Relaxed structures from a DFT study of a C dangling bond (backed by three Si, a C adatom over a second-layer C) near the interface of nitrided SiO2 on the polar faces of 4H-SiC

They can include metastable forms and reference structures, such as a clean host or a free molecule. Learned potentials proposed many of the starting structures, and made any amorphous part.

A periodic cell (C83H2N13O62Si122, charge +1), relaxed in r2SCAN:
282
Lattice="11.0972 0 0 -0.4268 11.089 0 -0.4669 -0.38 26.8402" pbc="T T T"
C 7.985 0.701 0.547
C 2.026 2.059 0.716
C 3.285 7.288 0.695
C 0.207 7.947 0.688
C 10.128 2.939 0.799
C 6.341 6.514 0.757
N 5.004 1.378 0.928
C 1.214 5.057 0.868
N 8.374 8.786 0.891
N 5.405 9.566 0.87
N 2.448 10.25 0.946
N 10.542 10.97 0.902
N 7.094 3.607 0.976
N 4.192 4.284 0.978
N 9.25 5.823 1.011
Si 9.728 1.135 1.308
Si 5.027 7.852 1.277
Si 1.992 8.55 1.331
Si 10.045 9.288 1.295
Si 7.103 10.008 1.252
Si 1.575 0.325 1.36
Si 6.68 1.902 1.35
Si 3.756 2.588 1.361
Si 0.763 3.331 1.426
Si 8.776 4.135 1.431
Si 5.841 4.777 1.436
Si 2.943 5.514 1.426
Si 8.049 7.075 1.404
Si 4.138 10.758 1.36
Si -0.159 6.249 1.466
C 9.683 1.134 3.217
C 6.709 1.857 3.246
C 4.993 7.772 3.199
C 1.991 8.497 3.232
C 10.125 9.239 3.215
C 7.128 10.028 3.188
C 1.576 0.379 3.254
C 3.711 2.591 3.263
C 0.744 3.333 3.297
C 8.831 4.087 3.303
C 5.855 4.828 3.307
C 2.881 5.563 3.298
C -0.12 6.286 3.321
C 7.98 7.056 3.283
C 4.141 10.733 3.251
Si 8.837 10.488 3.844
Si 6.275 0.14 3.874
Si 3.285 0.87 3.889
Si 0.298 1.605 3.885
Si 8.406 2.353 3.888
Si 5.424 3.089 3.898
Si 2.452 3.828 3.913
Si 10.546 4.56 3.922
Si 7.557 5.327 3.921
Si 4.581 6.062 3.903
Si 1.59 6.786 3.906
Si 9.69 7.538 3.904
Si 6.698 8.297 3.855
Si 3.709 9.005 3.859
Si 0.721 9.74 3.872
C 6.275 0.138 5.781
C 3.289 0.874 5.79
C 0.299 1.609 5.785
C 8.411 2.351 5.788
C 5.428 3.093 5.793
C 2.445 3.834 5.804
C 10.548 4.569 5.809
C 7.558 5.322 5.808
C 4.577 6.063 5.797
C 1.586 6.791 5.802
C 9.689 7.536 5.797
C 6.694 8.282 5.769
C 3.71 9.004 5.772
C 0.726 9.739 5.777
C 8.836 10.483 5.758
Si 1.581 0.374 6.397
Si 9.689 1.113 6.393
Si 6.704 1.859 6.408
Si 3.723 2.599 6.411
Si 0.734 3.335 6.409
Si 8.834 4.082 6.407
Si 5.85 4.824 6.414
Si 2.872 5.563 6.414
Si -0.127 6.303 6.41
Si 7.978 7.05 6.411
Si 4.994 7.785 6.408
Si 2.007 8.515 6.412
Si 10.117 9.259 6.404
Si 7.127 9.999 6.397
Si 4.141 10.729 6.403
C 1.585 0.373 8.291
C 9.69 1.112 8.286
C 6.703 1.863 8.304
C 3.725 2.603 8.302
C 0.735 3.339 8.302
C 8.831 4.087 8.292
C 5.846 4.823 8.309
C 2.871 5.563 8.306
C -0.13 6.307 8.299
C 7.98 7.047 8.31
C 4.992 7.779 8.307
C 2.005 8.515 8.317
C 10.118 9.263 8.304
C 7.126 9.996 8.299
C 4.139 10.728 8.307
Si -0.118 -0.105 8.927
Si 7.982 0.63 8.924
Si 4.997 1.365 8.929
Si 2.024 2.089 8.903
Si 10.103 2.843 8.883
Si 7.127 3.593 8.925
Si 4.145 4.329 8.94
Si 1.159 5.086 8.905
Si 9.265 5.809 8.926
Si 6.27 6.549 8.935
Si 3.288 7.285 8.945
Si 0.293 8.027 8.94
Si 8.411 8.775 8.931
Si 5.42 9.497 8.937
Si 2.432 10.237 8.944
C -0.111 -0.095 10.841
C 7.982 0.635 10.827
C 4.993 1.365 10.831
C 2.029 2.085 10.793
C 10.103 2.845 10.759
C 7.132 3.598 10.826
C 1.159 5.091 10.795
C 9.268 5.808 10.835
C 6.272 6.549 10.838
C 8.412 8.784 10.832
C 5.413 9.488 10.845
C 4.147 4.332 10.856
C 3.28 7.279 10.857
C 0.281 8.027 10.855
C 2.427 10.231 10.862
Si 0.73 3.338 11.25
Si 9.697 1.136 11.419
Si 6.698 1.875 11.437
Si 3.718 2.6 11.447
Si 8.849 4.073 11.421
Si 7.984 7.056 11.433
Si 1.593 0.383 11.487
Si 5.865 4.829 11.472
Si 2.855 5.557 11.471
Si -0.127 6.296 11.471
Si 4.987 7.757 11.488
Si 1.985 8.499 11.482
Si 10.114 9.283 11.471
Si 7.116 10.001 11.451
Si 4.142 10.727 11.46
C 0.739 3.332 13.036
C 9.7 1.159 13.323
C 6.689 1.886 13.31
C 8.87 4.057 13.345
C 7.991 7.067 13.302
C 7.103 10.011 13.343
C 3.718 2.601 13.362
C 5.901 4.838 13.393
C 2.841 5.536 13.412
C -0.132 6.29 13.43
C 4.968 7.732 13.416
C 1.969 8.483 13.37
C 10.108 9.32 13.387
C 4.136 10.717 13.355
C 1.605 0.392 13.489
Si 2.368 3.789 13.838
Si 0.312 1.687 13.857
Si 8.397 2.36 13.936
Si 10.603 4.509 13.858
Si 7.641 5.35 13.929
Si 3.683 8.988 13.937
Si 6.255 0.163 13.956
Si 3.343 0.883 14.02
Si 5.448 3.133 14.003
Si 9.657 7.606 13.966
Si 6.693 8.272 13.979
Si 8.787 10.539 13.954
Si 4.569 5.984 14.064
Si 1.571 6.746 14.094
Si 0.717 9.72 14.081
C 0.721 3.332 14.721
O 7.959 5.453 15.536
H 6.707 8.263 15.459
O 3.639 0.982 15.638
O 8.398 2.192 15.569
O 3.485 8.951 15.558
O 8.555 10.744 15.585
N 6.303 0.418 15.696
O 4.547 5.68 15.697
N 9.497 7.781 15.673
N 5.381 3.111 15.755
N 0.736 9.421 15.822
N 1.645 6.793 15.862
Si 7.924 0.757 16.212
Si 5.062 1.472 16.31
Si 2.139 8.438 16.309
Si 8.999 6.315 16.436
O 10.382 5.432 16.646
Si 5.017 4.503 16.747
Si -0.625 8.774 16.713
Si 0.622 6.242 17.181
O 6.136 5.184 17.707
O 0.025 7.667 17.716
O 7.918 0.874 17.785
O 3.921 3.934 17.836
O 8.253 6.749 17.767
O 2.592 8.417 17.83
O 9.764 9.688 17.836
O 4.914 1.526 17.921
Si 6.891 6.349 18.538
O 1.16 5.647 18.606
O 5.984 7.683 18.685
O 0.295 0.641 18.826
Si 4.001 2.596 18.772
O 2.524 1.986 18.975
Si 10.019 10.469 19.231
Si 7.625 0.387 19.296
O 6.031 10.343 19.328
Si 2.477 8.849 19.374
O 2.089 10.418 19.38
Si 1.731 0.736 19.58
Si 5.55 8.835 19.747
O 9.009 -0.243 19.795
O 7.44 5.802 19.943
Si 0.686 6.366 20.034
O 3.959 8.76 19.993
O 7.417 1.738 20.149
O 10.146 6.209 20.115
O 1.433 7.828 20.089
O 4.637 2.821 20.226
O -0.37 9.801 20.563
Si 8.811 5.516 20.764
O 8.934 3.89 20.876
O 6.243 8.442 21.144
O 1.42 0.857 21.177
Si 7.925 2.709 21.358
O 1.199 5.645 21.394
Si 5.133 2.619 21.753
Si 0.213 10.665 21.837
O 6.554 3.385 21.918
O 5.437 1.072 22.152
O 8.577 6.145 22.223
O 7.593 10.427 22.161
O 8.659 1.832 22.508
Si 6.607 9.203 22.508
O 10.526 0.033 22.777
O 3.985 3.121 22.756
O 1.267 9.895 22.799
Si 8.972 0.322 23.008
Si 1.298 5.778 23
O 5.304 9.804 23.242
O 2.353 6.918 23.443
Si 5.277 0.234 23.529
Si 7.73 6.611 23.498
O 7.337 8.165 23.461
O 1.832 4.37 23.555
O 6.398 5.705 23.666
O -0.096 6.126 23.731
O 3.717 0.224 23.867
Si 3.187 3.66 24.044
Si 2.038 10.353 24.159
O 8.623 0.005 24.575
O 4.592 7.315 24.705
O 6.139 0.861 24.773
O 4.202 4.677 24.787
Si 5.3 5.859 24.831
O 8.637 6.532 24.813
Si 2.994 7.521 24.791
O 2.575 9.056 24.936
O 1.505 0.126 25.126
O 2.651 2.53 25.073
Si 10.128 6.049 25.093
O -0.055 2.155 25.208
O 8.267 2.365 25.349
Si 7.599 0.862 25.509
O 9.984 4.467 25.463
Si 1.423 1.649 25.677
Si 9.733 2.909 25.817
O 2.523 6.698 26.12
O -0.287 7.142 26.12
O 6.137 5.857 26.21
H 0.792 4.683 26.618

A periodic cell (C83H2N13O62Si122, net moment 1 μB), relaxed in r2SCAN:
282
Lattice="11.0972 0 0 -0.4268 11.089 0 -0.4669 -0.38 26.8402" pbc="T T T"
C 7.985 0.701 0.544
C 2.027 2.059 0.714
C 3.286 7.287 0.696
C 0.208 7.947 0.688
C 10.129 2.939 0.797
C 6.341 6.514 0.756
N 5.005 1.377 0.925
C 1.215 5.057 0.865
N 8.375 8.785 0.888
N 5.405 9.565 0.867
N 2.449 10.249 0.943
N 10.543 10.97 0.899
N 7.095 3.607 0.973
N 4.193 4.284 0.974
N 9.25 5.823 1.008
Si 9.729 1.134 1.309
Si 5.027 7.851 1.281
Si 1.993 8.55 1.333
Si 10.046 9.287 1.297
Si 7.104 10.006 1.255
Si 1.576 0.324 1.361
Si 6.681 1.902 1.352
Si 3.757 2.588 1.363
Si 0.763 3.331 1.427
Si 8.777 4.135 1.432
Si 5.842 4.776 1.438
Si 2.944 5.514 1.428
Si 8.049 7.075 1.405
Si 4.138 10.757 1.362
Si -0.158 6.248 1.468
C 9.683 1.133 3.214
C 6.71 1.856 3.244
C 4.993 7.771 3.198
C 1.992 8.496 3.23
C 10.125 9.238 3.212
C 7.129 10.028 3.185
C 4.141 10.733 3.249
C 1.577 0.378 3.251
C 3.712 2.591 3.26
C 0.745 3.333 3.294
C 8.831 4.087 3.3
C 5.855 4.827 3.304
C 2.881 5.562 3.296
C -0.12 6.286 3.319
C 7.981 7.055 3.28
Si 8.837 10.487 3.847
Si 6.276 0.139 3.877
Si 3.286 0.869 3.892
Si 0.299 1.604 3.887
Si 8.407 2.352 3.89
Si 5.425 3.088 3.9
Si 2.452 3.828 3.915
Si 10.547 4.56 3.925
Si 7.557 5.326 3.923
Si 4.582 6.061 3.906
Si 1.591 6.785 3.909
Si 9.691 7.537 3.908
Si 6.699 8.296 3.859
Si 3.71 9.005 3.862
Si 0.722 9.739 3.875
C 6.275 0.136 5.778
C 3.289 0.873 5.787
C 0.3 1.607 5.78
C 8.412 2.35 5.785
C 5.429 3.092 5.79
C 2.446 3.833 5.8
C 10.549 4.568 5.806
C 7.558 5.322 5.805
C 4.577 6.061 5.794
C 1.587 6.79 5.799
C 9.69 7.535 5.795
C 6.695 8.281 5.767
C 3.711 9.003 5.769
C 0.727 9.738 5.774
C 8.836 10.481 5.755
Si 1.581 0.372 6.402
Si 9.69 1.111 6.398
Si 6.706 1.858 6.412
Si 3.724 2.598 6.415
Si 0.735 3.334 6.413
Si 8.835 4.081 6.411
Si 5.85 4.823 6.418
Si 2.872 5.561 6.419
Si -0.126 6.301 6.416
Si 7.979 7.049 6.416
Si 4.994 7.783 6.412
Si 2.007 8.513 6.418
Si 10.117 9.258 6.41
Si 7.128 9.998 6.402
Si 4.141 10.728 6.407
C 1.584 0.37 8.286
C 9.691 1.109 8.281
C 6.705 1.862 8.3
C 3.726 2.602 8.298
C 0.735 3.336 8.296
C 8.831 4.086 8.288
C 5.846 4.822 8.306
C 2.871 5.561 8.302
C -0.128 6.305 8.297
C 7.982 7.046 8.309
C 4.992 7.778 8.304
C 2.006 8.513 8.315
C 10.119 9.262 8.304
C 7.127 9.995 8.296
C 4.139 10.726 8.303
Si -0.116 -0.105 8.938
Si 7.985 0.629 8.931
Si 4.997 1.364 8.931
Si 2.024 2.085 8.908
Si 10.104 2.839 8.887
Si 7.128 3.592 8.928
Si 4.143 4.328 8.946
Si 1.16 5.081 8.915
Si 9.268 5.807 8.933
Si 6.272 6.548 8.939
Si 3.287 7.282 8.95
Si 0.293 8.025 8.948
Si 8.412 8.774 8.936
Si 5.42 9.496 8.939
Si 2.43 10.236 8.952
C 10.096 2.836 10.748
C -0.109 -0.096 10.843
C 7.986 0.634 10.824
C 4.995 1.364 10.823
C 2.033 2.073 10.782
C 7.131 3.598 10.82
C 1.158 5.078 10.792
C 9.271 5.806 10.835
C 6.275 6.549 10.836
C 8.414 8.784 10.832
C 5.412 9.487 10.839
C 4.147 4.332 10.854
C 3.28 7.276 10.854
C 0.282 8.024 10.855
C 2.423 10.23 10.86
Si 0.723 3.301 11.278
Si 9.707 1.139 11.447
Si 6.701 1.873 11.435
Si 3.713 2.597 11.447
Si 8.854 4.067 11.423
Si 7.989 7.055 11.437
Si 1.589 0.392 11.517
Si 5.864 4.827 11.473
Si 2.848 5.552 11.484
Si -0.119 6.289 11.484
Si 4.987 7.758 11.487
Si 1.987 8.5 11.485
Si 10.117 9.286 11.479
Si 7.116 10.003 11.45
Si 4.137 10.727 11.457
C 0.771 3.493 13.007
C 9.698 1.159 13.323
C 6.688 1.892 13.306
C 3.717 2.605 13.345
C 8.869 4.06 13.332
C 7.995 7.072 13.304
C 7.098 10.012 13.336
C 5.903 4.844 13.391
C 2.866 5.557 13.426
C -0.137 6.322 13.443
C 4.977 7.741 13.409
C 1.975 8.482 13.371
C 10.107 9.329 13.392
C 4.136 10.721 13.35
C 1.61 0.388 13.471
Si 2.36 3.803 13.823
Si 10.618 4.517 13.827
Si 6.25 0.168 13.945
Si 8.409 2.357 13.923
Si 7.649 5.348 13.922
Si 3.687 8.992 13.929
Si 3.327 0.889 14
Si 5.439 3.135 13.987
Si 9.664 7.619 13.967
Si 6.696 8.278 13.971
Si 8.78 10.552 13.955
Si 4.578 5.999 14.063
Si 1.576 6.747 14.09
Si 0.726 9.732 14.079
Si 0.235 1.419 14.312
C 0.698 3.227 14.575
O 7.962 5.454 15.535
H 6.707 8.266 15.453
O 3.621 0.988 15.627
O 8.386 2.193 15.564
O 3.502 8.938 15.555
O 8.493 10.715 15.588
N 6.281 0.426 15.689
N 5.367 3.118 15.747
O 4.574 5.706 15.702
N 9.504 7.783 15.68
N 0.757 9.405 15.824
N 1.653 6.782 15.867
Si 7.902 0.761 16.198
Si 5.041 1.479 16.291
Si 2.153 8.425 16.3
Si 9.004 6.314 16.432
Si 5.016 4.51 16.735
O 10.379 5.43 16.672
Si -0.607 8.772 16.707
Si 0.624 6.24 17.177
O 6.135 5.172 17.717
O 0.034 7.667 17.724
O 7.899 0.883 17.777
O 3.918 3.947 17.833
O 8.25 6.747 17.765
O 2.608 8.409 17.828
O 9.781 9.692 17.832
O 4.899 1.531 17.908
Si 6.89 6.346 18.529
O 1.165 5.647 18.61
O 5.977 7.679 18.687
O 0.285 0.658 18.841
Si 3.996 2.604 18.756
O 2.519 1.996 18.979
Si 10.017 10.475 19.222
Si 7.62 0.388 19.28
O 6.026 10.343 19.328
Si 2.476 8.852 19.362
O 2.079 10.42 19.366
Si 1.73 0.741 19.574
Si 5.544 8.835 19.741
O 9.002 -0.246 19.782
O 7.437 5.81 19.945
Si 0.687 6.373 20.024
O 3.955 8.77 19.998
O 7.413 1.733 20.148
O 10.146 6.214 20.118
O 1.435 7.835 20.092
O 4.635 2.821 20.217
O -0.377 9.808 20.564
Si 8.81 5.519 20.756
O 8.93 3.891 20.871
O 6.239 8.444 21.141
O 1.432 0.855 21.178
Si 7.921 2.709 21.349
O 1.196 5.652 21.39
Si 5.129 2.62 21.74
Si 0.213 10.669 21.832
O 6.55 3.385 21.912
O 5.435 1.074 22.148
O 8.578 6.138 22.222
O 7.602 10.424 22.158
O 8.654 1.836 22.505
Si 6.61 9.205 22.501
O 3.983 3.121 22.749
O 10.53 0.046 22.776
O 1.261 9.895 22.8
Si 8.974 0.326 23.003
Si 1.295 5.781 22.994
O 5.311 9.809 23.241
O 2.349 6.921 23.442
Si 5.279 0.237 23.525
O 1.831 4.372 23.548
Si 7.731 6.61 23.493
O 7.338 8.163 23.455
O 6.398 5.705 23.665
O -0.097 6.127 23.731
O 3.718 0.222 23.863
Si 3.185 3.661 24.036
Si 2.037 10.354 24.156
O 8.623 0.007 24.57
O 4.591 7.316 24.695
O 6.14 0.865 24.769
O 4.201 4.678 24.779
Si 5.298 5.86 24.828
O 8.636 6.533 24.811
Si 2.993 7.522 24.789
O 2.575 9.057 24.932
O 1.507 0.129 25.122
O 2.649 2.531 25.065
Si 10.127 6.049 25.093
O -0.054 2.156 25.206
O 8.268 2.365 25.347
Si 7.599 0.863 25.509
O 9.982 4.466 25.458
Si 1.424 1.651 25.677
Si 9.734 2.909 25.819
O 2.527 6.699 26.118
O -0.287 7.143 26.118
O 6.132 5.86 26.207
H 0.792 4.683 26.615

A periodic cell (C83H2N13O62Si122, charge +1), relaxed in HSE06:
282
Lattice="11.0972 0 0 -0.4268 11.089 0 -0.4669 -0.38 26.8402" pbc="T T T"
C 7.991 0.7 0.562
C 2.032 2.061 0.733
C 3.288 7.291 0.705
C 0.205 7.944 0.695
C 10.131 2.939 0.822
C 6.338 6.517 0.766
C 1.216 5.058 0.888
N 8.375 8.786 0.914
N 5.407 9.566 0.895
N 10.545 10.969 0.924
N 5.008 1.377 0.952
N 7.097 3.608 0.999
N 4.196 4.284 1.001
N 9.249 5.823 1.035
N 2.451 10.249 0.967
Si 9.731 1.133 1.326
Si 5.027 7.854 1.301
Si 1.992 8.549 1.346
Si 10.047 9.287 1.313
Si 7.105 10.008 1.273
Si 1.579 0.324 1.377
Si 6.684 1.902 1.369
Si 3.761 2.589 1.383
Si 0.767 3.331 1.444
Si 2.947 5.516 1.443
Si 8.047 7.076 1.421
Si 4.14 10.758 1.383
Si 8.777 4.135 1.452
Si 5.844 4.778 1.455
Si -0.16 6.248 1.485
C 9.685 1.134 3.232
C 4.993 7.773 3.216
C 1.991 8.497 3.245
C 10.126 9.238 3.228
C 7.13 10.03 3.203
C 1.579 0.38 3.268
C 6.712 1.856 3.261
C 3.713 2.592 3.28
C 0.747 3.333 3.313
C 8.833 4.087 3.32
C 5.857 4.829 3.323
C 2.882 5.564 3.313
C -0.12 6.287 3.337
C 7.979 7.056 3.297
C 4.142 10.734 3.269
Si 6.277 0.14 3.888
Si 3.287 0.87 3.903
Si 0.3 1.605 3.897
Si 8.408 2.352 3.901
Si 5.426 3.089 3.909
Si 2.454 3.83 3.925
Si 10.548 4.56 3.935
Si 7.558 5.328 3.934
Si 4.583 6.064 3.916
Si 1.591 6.787 3.918
Si 9.69 7.538 3.916
Si 6.699 8.299 3.868
Si 3.709 9.005 3.872
Si 0.722 9.74 3.883
Si 8.839 10.487 3.856
C 6.276 0.138 5.79
C 3.289 0.874 5.8
C 0.3 1.609 5.793
C 8.412 2.351 5.797
C 5.429 3.093 5.801
C 2.446 3.835 5.813
C 10.55 4.569 5.818
C 7.559 5.323 5.817
C 4.578 6.063 5.806
C 1.587 6.792 5.811
C 9.689 7.537 5.806
C 6.695 8.283 5.778
C 3.711 9.004 5.781
C 0.727 9.739 5.785
C 8.837 10.482 5.766
Si 1.582 0.374 6.403
Si 9.69 1.113 6.399
Si 6.705 1.859 6.413
Si 3.724 2.6 6.416
Si 0.736 3.336 6.414
Si 8.835 4.082 6.412
Si 5.851 4.824 6.42
Si 2.873 5.564 6.42
Si -0.126 6.303 6.415
Si 7.978 7.051 6.417
Si 4.994 7.785 6.415
Si 2.008 8.515 6.419
Si 10.117 9.26 6.409
Si 7.128 9.999 6.403
Si 4.141 10.729 6.409
C 1.585 0.373 8.293
C 9.69 1.111 8.288
C 6.704 1.864 8.306
C 3.726 2.603 8.305
C 0.736 3.339 8.306
C 8.831 4.087 8.294
C 5.847 4.823 8.312
C 2.872 5.563 8.308
C -0.13 6.307 8.301
C 7.98 7.048 8.313
C 4.992 7.78 8.31
C 2.005 8.515 8.32
C 10.118 9.263 8.307
C 7.126 9.996 8.301
C 4.139 10.728 8.31
Si -0.117 -0.105 8.928
Si 7.982 0.63 8.923
Si 4.997 1.365 8.928
Si 2.026 2.088 8.902
Si 10.103 2.843 8.88
Si 7.127 3.593 8.925
Si 4.145 4.33 8.941
Si 1.16 5.087 8.904
Si 9.265 5.809 8.925
Si 6.271 6.549 8.935
Si 3.288 7.285 8.945
Si 0.293 8.027 8.94
Si 8.411 8.775 8.931
Si 5.42 9.497 8.937
Si 2.432 10.237 8.944
C -0.11 -0.095 10.837
C 7.981 0.636 10.822
C 4.993 1.364 10.826
C 2.03 2.084 10.788
C 10.101 2.844 10.753
C 7.132 3.599 10.821
C 1.159 5.093 10.789
C 9.268 5.808 10.831
C 6.272 6.549 10.834
C 8.412 8.784 10.828
C 5.412 9.486 10.841
C 4.147 4.332 10.853
C 3.28 7.279 10.852
C 0.28 8.027 10.851
C 2.426 10.23 10.859
Si 0.729 3.338 11.236
Si 9.696 1.136 11.411
Si 6.698 1.875 11.428
Si 3.718 2.599 11.439
Si 8.849 4.072 11.413
Si 7.984 7.056 11.425
Si 7.115 10.001 11.443
Si 1.593 0.383 11.482
Si 5.865 4.828 11.467
Si 2.854 5.557 11.465
Si -0.127 6.296 11.465
Si 4.986 7.756 11.483
Si 1.985 8.498 11.474
Si 10.113 9.283 11.465
Si 4.141 10.726 11.453
C 0.737 3.332 13.018
C 9.699 1.159 13.311
C 6.687 1.887 13.299
C 8.87 4.056 13.332
C 7.991 7.069 13.291
C 7.1 10.012 13.331
C 4.135 10.715 13.345
C 3.717 2.602 13.351
C 5.902 4.838 13.384
C 2.84 5.535 13.402
C -0.133 6.29 13.419
C 4.967 7.729 13.408
C 1.967 8.481 13.36
C 10.106 9.321 13.377
C 1.604 0.392 13.477
Si 0.312 1.688 13.836
Si 2.365 3.788 13.818
Si 10.603 4.508 13.841
Si 6.253 0.166 13.943
Si 8.395 2.358 13.921
Si 7.643 5.351 13.915
Si 3.681 8.985 13.924
Si 8.783 10.54 13.941
Si 3.343 0.883 14.005
Si 5.445 3.133 13.992
Si 9.657 7.606 13.954
Si 6.692 8.273 13.964
Si 4.568 5.98 14.054
Si 1.568 6.744 14.083
Si 0.716 9.717 14.066
C 0.721 3.33 14.688
H 6.708 8.267 15.444
O 7.969 5.454 15.518
O 3.479 8.943 15.543
O 3.64 0.985 15.619
O 8.396 2.193 15.552
O 8.546 10.747 15.568
N 6.3 0.424 15.678
N 5.377 3.112 15.743
O 4.542 5.67 15.684
N 9.497 7.782 15.661
N 1.64 6.788 15.848
N 0.735 9.413 15.802
Si 7.92 0.761 16.192
Si 5.058 1.476 16.292
Si 2.132 8.431 16.287
Si 9.002 6.315 16.422
O 10.383 5.43 16.628
Si 5.016 4.501 16.738
Si -0.619 8.77 16.696
Si 0.618 6.24 17.169
O 6.132 5.189 17.693
O 8.248 6.743 17.748
O 0.022 7.66 17.698
O 7.911 0.877 17.764
O 3.93 3.931 17.834
O 2.578 8.418 17.809
O 9.796 9.694 17.823
O 4.908 1.526 17.9
Si 6.893 6.347 18.526
O 1.149 5.645 18.597
O 5.988 7.679 18.684
O 0.28 0.657 18.828
Si 3.996 2.586 18.758
O 2.518 1.977 18.944
Si 10.019 10.473 19.222
Si 7.619 0.375 19.267
Si 2.464 8.849 19.35
O 6.021 10.339 19.294
O 2.067 10.413 19.36
Si 1.724 0.737 19.564
Si 5.54 8.839 19.729
O 8.994 -0.274 19.758
O 7.447 5.801 19.929
Si 0.681 6.365 20.025
O 3.949 8.762 19.96
O 7.417 1.715 20.134
O 10.144 6.195 20.114
O 1.423 7.828 20.066
O 4.614 2.786 20.223
O -0.374 9.828 20.567
O 8.925 3.871 20.846
Si 8.81 5.497 20.753
O 6.219 8.47 21.135
O 1.433 0.87 21.161
Si 7.914 2.697 21.335
O 1.193 5.665 21.395
Si 5.125 2.61 21.746
Si 0.215 10.694 21.834
O 6.543 3.382 21.879
O 5.442 1.075 22.172
O 8.572 6.098 22.221
O 7.629 10.411 22.159
O 8.632 1.833 22.502
Si 6.623 9.206 22.499
O 10.534 0.081 22.769
O 3.992 3.121 22.757
O 1.262 9.93 22.804
Si 8.975 0.332 23.006
Si 1.296 5.776 23.002
O 5.343 9.816 23.261
O 7.35 8.142 23.423
Si 5.294 0.235 23.548
O 1.841 4.365 23.53
Si 7.736 6.592 23.491
O 2.342 6.914 23.46
O 6.403 5.698 23.688
O -0.089 6.11 23.753
O 3.736 0.209 23.885
Si 3.189 3.663 24.038
Si 2.039 10.362 24.166
O 8.624 0.014 24.571
O 4.585 7.316 24.693
O 6.148 0.865 24.793
O 4.197 4.683 24.782
Si 5.294 5.864 24.839
O 8.646 6.534 24.805
Si 2.99 7.523 24.799
O 2.556 9.053 24.932
O 1.519 0.141 25.137
O 2.65 2.544 25.075
Si 10.129 6.048 25.109
O -0.045 2.169 25.235
O 8.281 2.361 25.371
Si 7.609 0.863 25.522
O 9.98 4.472 25.494
Si 1.433 1.66 25.692
Si 9.74 2.912 25.843
O 2.542 6.716 26.143
O -0.297 7.137 26.145
O 6.107 5.872 26.229
H 0.787 4.684 26.639
